Relaxed point defects in ZrTi2O6 (P1)

Each is one defect in a periodic cell, named by the atoms that it adds and removes. Nearby atoms may have rearranged, and its site needn't be the most stable one. Unless it was free, the lattice is the bulk crystal's, which may come from another functional.

One interstitial Cl atom (ClO96Ti32Zr16, charge +4, atomic moments summing to 0.9 μB), loosely relaxed in r2SCAN:
145
Lattice="9.4365 -5.5436 0.0237 9.449 5.5445 0.0254 0.274 0.0124 14.9991" pbc="T T T"
O 10.4 -1.761 0.711
O 5.852 -1.709 0.807
O 10.569 3.839 0.849
O 15.315 -1.694 0.862
O 10.932 1.123 0.929
O 10.955 -4.421 0.951
O 15.612 1.11 0.973
O 6.098 1.179 0.988
O 8.249 -3.227 1.522
O 8.375 -0.37 1.639
O 8.302 2.328 1.558
O 13.034 2.388 1.574
O 3.781 -0.395 1.67
O 12.928 -3.012 1.781
O 17.909 -0.423 1.77
O 13.228 -0.338 1.821
Ti 9.16 -1.882 2.339
Ti 4.916 -2.054 2.467
Cl 11.897 -1.91 2.481
Ti 2.508 0.572 2.481
Ti 7.165 0.833 2.539
Ti 16.709 0.809 2.508
Ti 11.969 1.041 2.511
Ti 9.513 3.47 2.463
Ti 14.642 -1.906 2.566
O 10.895 -2.952 3.181
O 1.23 -0.463 3.243
O 5.982 -0.455 3.224
O 10.692 -0.396 3.168
O 15.505 -0.436 3.341
O 6.124 -3.154 3.366
O 6.178 2.375 3.411
O 10.843 2.415 3.374
O 8.286 -4.343 4.047
O 3.799 -1.721 4.066
O 8.492 -1.716 4.065
O 8.238 1.141 4.084
O 3.432 1.157 4.057
O 12.945 1.178 4.133
O 8.528 3.792 4.121
O 13.394 -1.801 4.242
Zr 4.874 -0.013 4.923
Zr 9.654 -0.026 4.941
Zr 14.31 0.01 5.022
Zr 9.587 5.494 4.984
Ti 7.228 -2.829 5.053
Ti 7.3 2.71 5.121
Ti 11.987 2.76 5.068
Ti 12.103 -2.879 5.284
O 10.974 -4.361 5.826
O 6.246 1.169 5.827
O 10.962 1.199 5.835
O 15.714 1.186 5.84
O 6.027 -1.673 5.901
O 10.784 -1.688 5.896
O 15.495 -1.675 5.983
O 10.757 3.877 5.953
O 8.396 -3.203 6.599
O 3.832 -0.532 6.59
O 8.583 -0.537 6.593
O 8.397 2.324 6.643
O 13.119 2.342 6.617
O 13.155 -3.245 6.715
O 13.281 -0.537 6.665
O 17.983 -0.545 6.667
Ti 4.835 -2.022 7.512
Ti 9.573 -2.032 7.522
Ti 14.371 -1.976 7.611
Zr 2.502 0.598 7.594
Zr 7.247 0.623 7.556
Zr 11.943 0.672 7.573
Zr 16.687 0.682 7.596
Ti 9.571 3.513 7.557
O 6.096 -3.158 8.349
O 10.839 -3.167 8.354
O 1.017 -0.444 8.408
O 5.758 -0.429 8.398
O 10.492 -0.432 8.411
O 6.125 2.371 8.373
O 10.824 2.378 8.379
O 15.23 -0.421 8.457
O 8.38 -1.655 9.063
O 13.127 -1.658 9.127
O 3.642 -1.637 9.054
O 8.394 3.885 9.11
O 8.272 -4.401 9.269
O 3.552 1.126 9.259
O 8.276 1.133 9.264
O 13 1.141 9.276
Ti 7.16 -2.771 9.93
Ti 11.89 -2.775 9.955
Ti 4.826 -0.043 10.025
Ti 9.552 -0.028 10.036
Ti 7.172 2.765 9.962
Ti 11.885 2.773 9.953
Ti 18.955 -0.053 10.09
Ti 14.247 -0.028 10.091
O 5.874 -1.657 10.72
O 10.595 -1.661 10.739
O 15.329 -1.654 10.786
O 10.61 3.889 10.763
O 10.724 -4.437 10.903
O 5.989 1.143 10.91
O 10.711 1.144 10.923
O 15.418 1.146 10.954
O 8.051 -3.184 11.573
O 12.788 -3.181 11.607
O 3.753 -0.433 11.609
O 8.463 -0.405 11.615
O 8.079 2.371 11.596
O 12.777 2.374 11.591
O 13.186 -0.418 11.657
O 17.906 -0.426 11.667
Zr 4.867 -2.222 12.441
Zr 9.523 -2.151 12.446
Ti 2.496 0.695 12.352
Ti 7.208 0.747 12.391
Ti 11.95 0.748 12.429
Zr 14.312 -2.191 12.507
Ti 16.656 0.715 12.46
Zr 9.605 3.349 12.491
O 1.34 -0.512 13.241
O 6.075 -0.539 13.193
O 10.776 -0.509 13.226
O 15.479 -0.512 13.291
O 6.146 -3.379 13.518
O 10.825 -3.387 13.468
O 6.136 2.149 13.548
O 10.853 2.152 13.575
O 8.348 -4.385 13.969
O 3.625 1.176 13.975
O 8.323 1.183 13.971
O 13.084 1.197 13.965
O 3.844 -1.637 14.171
O 8.523 -1.633 14.19
O 8.558 3.9 14.222
O 13.244 -1.667 14.264
Ti 11.98 -2.938 14.804
Ti 7.313 -2.868 14.922
Zr 5.099 0.051 14.871
Zr 9.795 0.145 14.876
Zr 9.749 -5.483 14.965
Zr 14.44 0.083 14.975
Ti 7.384 2.659 14.97
Ti 12.083 2.728 14.989

One interstitial Cl atom (ClO96Ti32Zr16, charge +5), loosely relaxed in HSE06:
145
Lattice="9.4365 -5.5436 0.0237 9.449 5.5445 0.0254 0.274 0.0124 14.9991" pbc="T T T"
O 5.891 -1.693 0.805
O 15.367 -1.68 0.754
O 10.571 3.855 0.824
O 10.497 -1.727 0.917
O 10.979 1.143 0.925
O 15.615 1.101 0.944
O 10.932 -4.413 1.002
O 6.161 1.183 0.962
O 8.227 -3.302 1.481
O 13.119 2.456 1.495
O 8.351 2.318 1.552
O 13.034 -3.133 1.652
O 3.803 -0.39 1.681
O 8.41 -0.398 1.689
O 17.895 -0.436 1.75
O 13.258 -0.309 1.757
Ti 14.535 -2.059 2.254
Ti 9.096 -1.991 2.262
Ti 2.584 0.648 2.444
Ti 12.184 1.205 2.393
Ti 9.564 3.464 2.43
Ti 5.012 -1.991 2.489
Ti 16.635 0.688 2.502
Ti 7.167 0.877 2.533
Cl 11.771 -1.648 2.917
O 1.26 -0.401 3.231
O 5.991 -0.434 3.226
O 10.928 -0.453 3.301
O 15.376 -0.51 3.274
O 6.133 2.386 3.342
O 10.896 2.421 3.322
O 6.14 -3.155 3.354
O 10.861 -2.785 3.355
O 8.229 -4.408 4.046
O 12.849 -1.721 3.982
O 3.814 -1.726 4.057
O 8.522 -1.727 4.064
O 8.237 1.119 4.08
O 3.388 1.202 4.129
O 12.987 1.175 4.095
O 8.526 3.758 4.082
Zr 4.836 -0.03 4.919
Zr 9.552 5.39 4.933
Ti 7.263 -2.832 5.042
Zr 14.391 0.053 5.002
Ti 11.974 2.736 5.044
Zr 9.522 -0.062 5.096
Ti 7.238 2.698 5.056
Ti 11.904 -3.075 5.463
O 10.963 1.138 5.789
O 6.222 1.161 5.791
O 6.019 -1.703 5.881
O 15.392 -1.715 5.858
O 15.712 1.193 5.856
O 10.729 3.807 5.921
O 10.903 -4.481 5.963
O 10.696 -1.731 5.962
O 8.373 -3.185 6.619
O 3.833 -0.554 6.583
O 13.253 -0.564 6.565
O 8.349 2.33 6.603
O 13.111 2.324 6.605
O 17.948 -0.566 6.659
O 8.513 -0.528 6.69
O 13.098 -3.289 6.766
Ti 4.861 -2.051 7.472
Zr 11.949 0.654 7.543
Ti 9.565 -2.075 7.632
Ti 14.338 -1.949 7.602
Zr 7.162 0.698 7.576
Zr 16.724 0.706 7.615
Ti 9.519 3.483 7.557
Zr 2.564 0.481 7.735
O 10.809 2.361 8.348
O 10.84 -3.209 8.404
O 6.103 -3.142 8.358
O 0.971 -0.466 8.408
O 10.487 -0.452 8.412
O 5.736 -0.433 8.409
O 15.209 -0.414 8.396
O 6.102 2.412 8.358
O 3.578 -1.589 8.998
O 8.402 -1.7 9.139
O 13.118 -1.651 9.096
O 8.374 3.844 9.11
O 13.004 1.139 9.24
O 8.278 -4.408 9.284
O 3.573 1.128 9.333
O 8.264 1.107 9.258
Ti 11.889 2.779 9.902
Ti 7.15 -2.787 9.976
Ti 11.903 -2.757 9.979
Ti 9.545 -0.027 10.04
Ti 7.175 2.762 9.985
Ti 4.856 -0.054 10.073
Ti 14.257 -0.02 10.075
Ti 18.995 -0.016 10.112
O 5.843 -1.681 10.741
O 10.625 3.901 10.736
O 10.622 -1.658 10.762
O 15.312 -1.672 10.773
O 10.723 -4.412 10.947
O 6.036 1.107 10.901
O 10.721 1.128 10.899
O 15.456 1.116 10.903
O 12.784 2.388 11.542
O 8.066 -3.168 11.6
O 12.795 -3.146 11.63
O 3.759 -0.394 11.648
O 8.493 -0.411 11.64
O 13.196 -0.388 11.634
O 8.099 2.37 11.601
O 17.921 -0.414 11.654
Ti 7.244 0.722 12.402
Ti 16.681 0.728 12.449
Ti 2.523 0.755 12.426
Ti 11.951 0.758 12.387
Zr 9.618 3.404 12.448
Zr 4.82 -2.188 12.471
Zr 9.595 -2.177 12.485
Zr 14.324 -2.172 12.533
O 1.343 -0.466 13.246
O 6.08 -0.517 13.215
O 15.483 -0.483 13.247
O 10.799 -0.483 13.256
O 6.141 -3.365 13.498
O 6.195 2.169 13.522
O 10.873 2.213 13.52
O 10.881 -3.336 13.587
O 8.342 -4.392 13.948
O 13.088 1.26 13.91
O 8.377 1.145 13.99
O 3.653 1.218 13.992
O 8.569 -1.665 14.214
O 3.826 -1.59 14.176
O 8.59 3.895 14.2
O 13.264 -1.622 14.256
Ti 7.303 -2.87 14.89
Zr 5.098 0.088 14.891
Zr 9.836 0.085 14.932
Zr 14.444 0.14 14.91
Ti 7.488 2.616 14.908
Ti 12.044 2.76 14.907
Zr 9.761 -5.444 14.97
Ti 12.083 -2.881 14.984

One interstitial Cl atom (ClO96Ti32Zr16, charge +4, atomic moments summing to 0.9 μB), relaxed in HSE06:
145
Lattice="9.4365 -5.5436 0.0237 9.449 5.5445 0.0254 0.274 0.0124 14.9991" pbc="T T T"
O 10.418 -1.763 0.737
O 5.834 -1.725 0.809
O 10.956 -4.431 0.924
O 15.293 -1.713 0.874
O 10.923 1.134 0.924
O 10.557 3.831 0.854
O 15.607 1.103 0.954
O 6.112 1.156 0.961
O 8.228 -3.208 1.54
O 8.365 -0.363 1.64
O 8.292 2.346 1.569
O 13.013 2.393 1.589
O 3.761 -0.392 1.674
O 12.905 -2.987 1.796
O 17.892 -0.407 1.774
O 13.206 -0.328 1.81
Ti 9.14 -1.855 2.342
Ti 4.895 -2.069 2.471
Cl 11.889 -1.965 2.455
Ti 2.487 0.557 2.482
Ti 16.72 0.826 2.494
Ti 11.95 1.008 2.514
Ti 9.503 3.447 2.475
Ti 14.651 -1.871 2.588
Ti 7.137 0.844 2.551
O 10.896 -2.955 3.145
O 1.211 -0.454 3.241
O 5.959 -0.431 3.22
O 10.666 -0.373 3.168
O 15.48 -0.412 3.338
O 6.11 -3.131 3.356
O 6.182 2.389 3.394
O 10.833 2.424 3.372
O 3.42 1.142 4.047
O 8.253 -4.368 4.056
O 3.787 -1.72 4.075
O 8.494 -1.73 4.064
O 8.224 1.126 4.087
O 12.932 1.177 4.13
O 8.522 3.786 4.13
O 13.372 -1.79 4.228
Zr 4.856 -0.026 4.931
Zr 9.651 -0.038 4.938
Zr 14.283 -0.003 5.034
Zr 9.576 5.481 4.988
Ti 7.203 -2.835 5.05
Ti 7.288 2.706 5.123
Ti 11.969 2.755 5.056
Ti 12.098 -2.875 5.291
O 10.972 -4.365 5.819
O 6.242 1.166 5.819
O 10.957 1.194 5.83
O 15.699 1.186 5.833
O 6.016 -1.683 5.885
O 10.776 -1.697 5.892
O 10.747 3.867 5.945
O 15.488 -1.677 5.979
O 8.375 -3.185 6.602
O 3.84 -0.516 6.621
O 8.591 -0.525 6.619
O 8.381 2.345 6.645
O 13.105 2.361 6.622
O 13.14 -3.224 6.708
O 13.28 -0.521 6.687
O 17.994 -0.525 6.692
Ti 4.828 -2.025 7.515
Ti 9.568 -2.031 7.524
Zr 7.246 0.645 7.548
Ti 14.387 -1.971 7.626
Zr 2.49 0.623 7.588
Zr 11.936 0.697 7.568
Zr 16.682 0.707 7.587
Ti 9.572 3.515 7.566
O 6.103 -3.15 8.349
O 10.846 -3.158 8.357
O 1.028 -0.453 8.41
O 5.773 -0.433 8.398
O 10.501 -0.433 8.411
O 6.134 2.381 8.374
O 10.833 2.389 8.383
O 15.236 -0.427 8.452
O 3.669 -1.673 9.072
O 8.403 -1.69 9.079
O 13.153 -1.689 9.148
O 8.416 3.851 9.128
O 8.273 -4.428 9.263
O 3.563 1.101 9.25
O 8.289 1.109 9.255
O 13.007 1.12 9.274
Ti 7.172 -2.779 9.932
Ti 11.904 -2.777 9.957
Ti 4.849 -0.042 10.011
Ti 9.578 -0.02 10.026
Ti 7.189 2.756 9.972
Ti 11.897 2.766 9.962
Ti 14.259 -0.021 10.093
Ti 9.528 5.491 10.064
O 5.889 -1.672 10.724
O 10.611 -1.673 10.742
O 15.345 -1.672 10.79
O 10.626 3.873 10.771
O 10.753 -4.469 10.878
O 6.026 1.113 10.89
O 10.743 1.12 10.906
O 15.441 1.116 10.941
O 8.071 -3.19 11.569
O 12.808 -3.192 11.604
O 3.766 -0.427 11.607
O 8.477 -0.391 11.618
O 8.102 2.365 11.597
O 12.798 2.367 11.595
O 13.202 -0.406 11.662
O 17.922 -0.415 11.672
Ti 2.511 0.689 12.336
Zr 4.871 -2.192 12.442
Zr 9.511 -2.109 12.435
Ti 7.222 0.753 12.395
Ti 11.971 0.754 12.44
Zr 14.31 -2.166 12.508
Ti 16.674 0.716 12.474
Zr 9.612 3.375 12.491
O 1.337 -0.485 13.241
O 6.068 -0.506 13.199
O 10.775 -0.48 13.233
O 15.48 -0.488 13.292
O 10.841 -3.342 13.424
O 6.176 -3.338 13.489
O 6.166 2.193 13.521
O 10.875 2.185 13.556
O 8.346 -4.398 13.984
O 3.624 1.172 13.977
O 8.326 1.18 13.982
O 13.086 1.187 13.978
O 3.842 -1.651 14.172
O 8.527 -1.643 14.195
O 8.557 3.885 14.224
O 13.237 -1.678 14.253
Ti 11.965 -2.953 14.763
Ti 7.309 -2.87 14.921
Zr 5.084 0.023 14.892
Zr 9.793 0.136 14.885
Zr 0.307 0.031 14.954
Zr 14.432 0.065 14.99
Ti 7.379 2.652 14.963
Ti 12.077 2.726 14.998

One interstitial Cl atom (ClO96Ti32Zr16, charge +3), relaxed in HSE06:
145
Lattice="9.4365 -5.5436 0.0237 9.449 5.5445 0.0254 0.274 0.0124 14.9991" pbc="T T T"
Ti 7.179 -3.235 0.023
Ti 7.045 2.776 0.019
Cl 3.821 -0.292 0.197
Ti 11.7 2.501 0.164
O 10.477 -1.68 0.799
O 10.978 -4.452 0.859
O 5.927 -1.985 0.908
O 15.239 -1.693 0.852
O 10.599 3.806 0.857
O 15.682 0.972 1.006
O 6.136 1.266 1.021
O 10.891 1.105 1.065
O 8.242 -0.35 1.546
O 8.356 -3.279 1.581
O 12.95 -3.154 1.596
O 13.063 2.231 1.605
O 8.308 2.391 1.629
O 3.641 -0.585 1.689
O 17.938 -0.455 1.77
O 13.183 -0.435 1.814
Ti 9.461 -2.021 2.423
Ti 14.206 -2.114 2.47
Ti 9.519 3.456 2.52
Ti 4.889 -2.232 2.569
Ti 16.7 0.634 2.605
Ti 11.984 0.708 2.631
Ti 7.168 0.904 2.626
Ti 2.266 0.992 2.603
O 5.943 -0.464 3.171
O 1.231 -0.395 3.231
O 10.625 -0.442 3.215
O 10.736 -3.129 3.327
O 15.447 -0.512 3.3
O 6.101 -3.259 3.403
O 6.079 2.377 3.415
O 10.843 2.412 3.416
O 3.471 1.17 4.035
O 8.204 -4.412 4.126
O 3.804 -1.756 4.072
O 8.461 -1.718 4.053
O 13.213 -1.742 4.13
O 8.216 1.17 4.126
O 8.513 3.801 4.138
O 12.924 1.138 4.162
Zr 4.879 -0.022 4.881
Ti 7.256 -2.833 5.042
Zr 9.614 -0.042 4.959
Zr 14.356 -0.05 4.971
Ti 11.893 2.742 5.021
Zr 9.604 5.491 4.987
Ti 11.985 -2.792 5.111
Ti 7.208 2.742 5.066
O 10.954 -4.349 5.798
O 6.214 1.185 5.819
O 10.935 1.199 5.847
O 6.009 -1.685 5.87
O 10.719 -1.666 5.895
O 15.666 1.185 5.867
O 10.74 3.88 5.939
O 15.445 -1.667 5.961
O 8.356 -3.159 6.61
O 13.063 -3.145 6.632
O 3.851 -0.482 6.593
O 8.54 -0.49 6.634
O 8.343 2.4 6.642
O 13.285 -0.478 6.662
O 17.987 -0.496 6.692
O 13.08 2.401 6.654
Ti 4.849 -2.004 7.445
Ti 9.532 -1.983 7.519
Zr 2.476 0.668 7.509
Ti 14.258 -1.977 7.565
Zr 7.205 0.712 7.559
Zr 11.957 0.736 7.575
Zr 16.64 0.696 7.594
Ti 9.521 3.54 7.569
O 10.794 -3.131 8.316
O 6.101 -3.121 8.35
O 1.021 -0.389 8.396
O 5.76 -0.401 8.397
O 10.492 -0.387 8.412
O 6.094 2.44 8.366
O 10.831 2.437 8.399
O 15.203 -0.415 8.475
O 3.672 -1.621 9.095
O 8.39 -1.639 9.092
O 13.09 -1.617 9.098
O 8.38 3.911 9.113
O 3.536 1.141 9.197
O 8.282 1.164 9.248
O 8.246 -4.382 9.268
O 12.987 1.158 9.321
Ti 7.195 -2.769 9.91
Ti 11.818 -2.712 9.899
Ti 4.735 -0.037 9.968
Ti 9.545 0.036 10.027
Ti 7.115 2.845 9.951
Ti 11.91 2.808 9.956
Ti 14.228 -0.056 10.086
Ti 18.992 0.009 10.081
O 5.866 -1.681 10.716
O 10.559 -1.626 10.735
O 10.636 3.949 10.739
O 15.278 -1.678 10.84
O 6.024 1.145 10.823
O 10.702 -4.357 10.878
O 15.414 1.107 10.941
O 10.735 1.188 10.938
O 12.785 -3.097 11.446
O 8.031 -3.157 11.598
O 3.782 -0.342 11.637
O 8.474 -0.34 11.611
O 8.162 2.418 11.563
O 13.159 -0.37 11.689
O 17.917 -0.388 11.665
O 12.771 2.47 11.676
Ti 7.201 0.893 12.23
Zr 4.952 -2.114 12.41
Ti 16.593 0.702 12.412
Ti 11.942 0.796 12.418
Ti 2.538 0.901 12.371
Zr 9.528 -2.122 12.452
Zr 9.683 3.429 12.474
Zr 14.194 -2.202 12.634
O 6.078 -0.431 13.124
O 1.422 -0.461 13.235
O 10.756 -0.486 13.209
O 15.437 -0.451 13.315
O 6.325 2.343 13.438
O 6.161 -3.344 13.536
O 10.809 -3.279 13.502
O 3.71 1.628 13.672
O 10.763 2.104 13.66
O 8.368 -4.477 13.973
O 13.045 1.281 14.008
O 8.23 0.997 14.108
O 8.402 -1.66 14.235
O 8.622 3.867 14.207
O 13.192 -1.473 14.299
O 3.83 -1.597 14.364
Zr 0.369 -0.02 14.945
Zr 9.887 0.091 14.922
Ti 12.074 -2.839 14.954
Zr 6.833 -0.341 14.967
Zr 14.401 0.125 15.014

One interstitial Cl atom (ClO96Ti32Zr16, charge +2, atomic moments summing to 0.9 μB), loosely relaxed in HSE06:
145
Lattice="9.4365 -5.5436 0.0237 9.449 5.5445 0.0254 0.274 0.0124 14.9991" pbc="T T T"
Ti 7.074 -2.864 0.034
Ti 11.816 -2.854 0.03
Zr 9.441 0.023 0.039
O 5.822 -1.736 0.833
O 15.303 -1.74 0.84
O 10.566 3.797 0.835
O 10.92 -4.458 0.921
O 10.551 -1.757 0.871
O 6.211 1.091 0.937
O 10.936 1.074 0.926
O 15.657 1.084 0.92
O 13.058 -3.259 1.543
O 8.351 2.261 1.545
O 8.316 -3.261 1.586
O 13.038 2.286 1.569
O 3.721 -0.466 1.733
O 17.897 -0.494 1.745
O 8.442 -0.483 1.782
O 13.173 -0.473 1.761
Ti 4.719 -2.082 2.393
Ti 14.32 -2.142 2.413
Ti 9.559 3.38 2.411
Ti 9.533 -2.15 2.478
Ti 2.453 0.728 2.465
Ti 7.186 0.686 2.514
Ti 11.911 0.669 2.517
Ti 16.662 0.655 2.492
O 1.256 -0.491 3.177
O 15.407 -0.501 3.233
O 6.003 -3.206 3.302
O 5.979 -0.501 3.258
O 10.682 -0.495 3.259
O 6.113 2.36 3.348
O 10.838 -3.207 3.375
O 10.809 2.342 3.352
O 3.561 1.138 3.994
O 8.116 -4.475 4.066
O 3.745 -1.773 4.088
O 8.488 -1.812 4.139
O 13.27 -1.793 4.095
O 8.182 1.109 4.094
O 12.897 1.098 4.098
O 8.509 3.739 4.076
Ti 7.005 -2.844 4.799
Ti 12.103 -2.929 4.907
Zr 4.874 -0.09 4.935
Zr 9.558 -0.074 4.924
Zr 14.319 -0.081 4.921
Zr 9.568 5.335 4.866
Ti 7.185 2.678 4.992
Ti 11.906 2.67 4.955
O 11.177 -4.558 5.735
O 6.227 1.14 5.814
O 10.932 1.107 5.822
O 15.628 1.152 5.823
O 5.939 -1.724 5.856
O 10.842 -1.702 5.881
O 15.444 -1.711 5.921
O 10.693 3.779 5.873
Cl 9.516 -3.579 6.221
O 13.121 -3.185 6.631
O 8.351 2.38 6.624
O 13.068 2.383 6.638
O 8.05 -2.963 6.681
O 3.859 -0.499 6.663
O 8.645 -0.474 6.728
O 13.268 -0.509 6.652
O 17.962 -0.518 6.656
Ti 4.816 -2.014 7.514
Zr 11.994 0.781 7.543
Ti 9.537 3.529 7.53
Ti 14.257 -2.027 7.55
Zr 16.57 0.642 7.59
Zr 2.579 0.701 7.635
Zr 7.226 0.736 7.57
Ti 9.599 -1.771 7.883
O 6.069 -3.153 8.378
O 1.046 -0.371 8.368
O 5.809 -0.422 8.424
O 6.121 2.419 8.377
O 10.835 2.437 8.384
O 10.906 -3.082 8.47
O 15.181 -0.424 8.455
O 10.547 -0.348 8.527
O 3.677 -1.637 9.094
O 8.408 3.885 9.113
O 8.271 -4.408 9.199
O 8.412 -1.648 9.228
O 13.149 -1.649 9.158
O 8.295 1.142 9.288
O 13.001 1.146 9.299
O 3.632 1.154 9.296
Ti 7.087 -2.858 10.018
Ti 11.917 -2.716 10.042
Ti 7.184 2.801 9.98
Ti 11.918 2.812 9.98
Ti 4.88 -0.022 10.065
Ti 14.232 -0.028 10.1
Ti 19.008 0.024 10.067
Ti 9.524 0.078 10.214
O 10.642 3.942 10.748
O 5.897 -1.672 10.783
O 10.633 -1.594 10.828
O 15.344 -1.64 10.803
O 10.754 -4.387 10.918
O 6.049 1.131 10.922
O 15.49 1.136 10.914
O 10.72 1.221 10.997
O 8.122 -3.171 11.578
O 12.849 -3.151 11.64
O 3.78 -0.375 11.643
O 8.115 2.401 11.599
O 12.839 2.405 11.598
O 8.488 -0.364 11.708
O 13.203 -0.371 11.674
O 17.942 -0.367 11.652
Ti 2.539 0.769 12.44
Zr 9.598 -2.158 12.534
Zr 4.856 -2.143 12.535
Zr 14.336 -2.131 12.544
Ti 7.209 0.796 12.499
Ti 11.956 0.782 12.513
Ti 16.708 0.762 12.499
Zr 9.635 3.409 12.47
O 1.338 -0.443 13.243
O 6.043 -0.433 13.283
O 10.779 -0.43 13.312
O 15.498 -0.432 13.298
O 6.236 -3.271 13.503
O 10.94 -3.282 13.533
O 6.227 2.251 13.529
O 10.953 2.274 13.527
O 8.395 -4.353 13.969
O 3.665 1.198 13.967
O 8.387 1.183 14
O 13.131 1.219 13.98
O 3.824 -1.621 14.235
O 8.558 -1.645 14.247
O 13.278 -1.619 14.245
O 8.579 3.896 14.205
Zr 9.734 -5.495 14.972
Zr 5.005 0.091 14.995
Zr 14.448 0.062 15.022
Ti 7.422 2.676 15.01
Ti 12.087 2.684 15.022

One interstitial Cl atom (ClO96Ti32Zr16, charge +1), relaxed in HSE06:
145
Lattice="9.4365 -5.5436 0.0237 9.449 5.5445 0.0254 0.274 0.0124 14.9991" pbc="T T T"
Ti 7.067 -2.863 0.031
Ti 11.81 -2.861 0.039
Zr 9.446 0.016 0.037
Ti 7.138 2.668 0.029
O 5.82 -1.733 0.836
O 15.299 -1.744 0.847
O 10.568 3.806 0.837
O 10.921 -4.448 0.93
O 10.545 -1.758 0.858
O 6.216 1.093 0.944
O 10.931 1.088 0.918
O 15.651 1.091 0.919
O 8.308 -3.258 1.581
O 13.056 -3.25 1.551
O 8.35 2.275 1.561
O 13.029 2.305 1.579
O 3.72 -0.456 1.737
O 17.896 -0.486 1.744
O 8.434 -0.484 1.772
O 13.168 -0.457 1.757
Ti 4.717 -2.066 2.406
Ti 14.308 -2.148 2.446
Ti 9.558 3.399 2.427
Ti 9.52 -2.144 2.48
Ti 2.462 0.747 2.505
Ti 7.201 0.687 2.536
Ti 11.918 0.692 2.507
Ti 16.667 0.664 2.493
O 1.239 -0.468 3.202
O 10.673 -0.473 3.216
O 15.412 -0.502 3.22
O 6.001 -3.194 3.312
O 5.977 -0.489 3.266
O 10.82 -3.179 3.371
O 6.124 2.352 3.357
O 10.815 2.365 3.351
O 3.536 1.144 3.999
O 8.118 -4.473 4.055
O 3.745 -1.759 4.09
O 8.488 -1.811 4.141
O 13.277 -1.779 4.083
O 8.2 1.092 4.106
O 12.886 1.105 4.105
O 8.515 3.741 4.083
Ti 7 -2.828 4.819
Zr 4.846 -0.055 4.927
Zr 9.627 -0.105 4.938
Zr 14.313 -0.084 4.901
Zr 9.559 5.358 4.899
Ti 11.997 -2.797 4.971
Ti 7.204 2.661 4.994
Ti 11.897 2.694 4.969
O 11.139 -4.488 5.753
O 10.959 -1.568 5.815
O 6.227 1.136 5.819
O 15.63 1.14 5.804
O 10.915 1.186 5.828
O 5.922 -1.718 5.853
O 15.45 -1.728 5.912
O 10.703 3.819 5.883
Cl 9.411 -3.619 6.293
O 13.118 -3.161 6.649
O 8.363 2.338 6.629
O 13.062 2.391 6.637
O 7.946 -2.97 6.738
O 17.916 -0.615 6.658
O 3.854 -0.486 6.667
O 8.652 -0.492 6.715
O 13.347 -0.47 6.682
Ti 4.807 -2.018 7.515
Ti 14.278 -2.026 7.529
Zr 11.983 0.754 7.518
Ti 9.515 3.511 7.529
Zr 16.579 0.638 7.57
Zr 2.561 0.719 7.617
Zr 7.23 0.714 7.56
Ti 9.6 -1.785 7.836
O 6.032 -3.168 8.399
O 1.042 -0.372 8.365
O 5.81 -0.434 8.424
O 6.134 2.405 8.373
O 10.845 2.421 8.384
O 10.924 -3.074 8.454
O 10.547 -0.368 8.51
O 15.219 -0.434 8.48
O 3.68 -1.651 9.099
O 8.426 3.853 9.125
O 8.269 -4.426 9.195
O 8.432 -1.67 9.208
O 13.164 -1.653 9.162
O 3.63 1.141 9.29
O 8.298 1.115 9.282
O 12.995 1.122 9.28
Ti 7.09 -2.865 10.004
Ti 11.93 -2.72 10.027
Ti 7.179 2.781 9.98
Ti 11.91 2.79 9.965
Ti 4.877 -0.028 10.057
Ti 14.237 -0.031 10.085
Ti 19.015 0.011 10.06
Ti 9.534 0.055 10.199
O 10.646 3.927 10.747
O 5.909 -1.677 10.78
O 15.353 -1.656 10.806
O 10.64 -1.609 10.82
O 10.758 -4.4 10.909
O 6.054 1.12 10.917
O 15.495 1.13 10.914
O 10.732 1.197 10.979
O 8.126 -3.18 11.569
O 12.855 -3.161 11.632
O 3.785 -0.382 11.64
O 8.123 2.384 11.598
O 12.848 2.387 11.59
O 8.493 -0.374 11.697
O 13.21 -0.38 11.67
O 17.944 -0.375 11.653
Ti 2.544 0.766 12.437
Zr 9.598 -2.163 12.528
Zr 4.857 -2.146 12.525
Zr 14.338 -2.137 12.543
Ti 7.221 0.786 12.502
Ti 11.969 0.775 12.505
Ti 16.712 0.757 12.491
Zr 9.627 3.412 12.473
O 1.34 -0.44 13.244
O 6.047 -0.434 13.283
O 10.779 -0.431 13.304
O 15.502 -0.436 13.294
O 6.237 -3.271 13.498
O 10.943 -3.29 13.527
O 6.232 2.247 13.527
O 10.96 2.278 13.514
O 8.395 -4.355 13.966
O 3.668 1.19 13.967
O 8.391 1.179 14.003
O 13.131 1.209 13.984
O 8.557 -1.65 14.238
O 3.829 -1.626 14.229
O 13.28 -1.631 14.244
O 8.582 3.892 14.211
Zr 9.743 -5.486 14.98
Zr 14.454 0.049 15.022
Zr 5.012 0.088 15.006
Ti 12.082 2.691 15.019
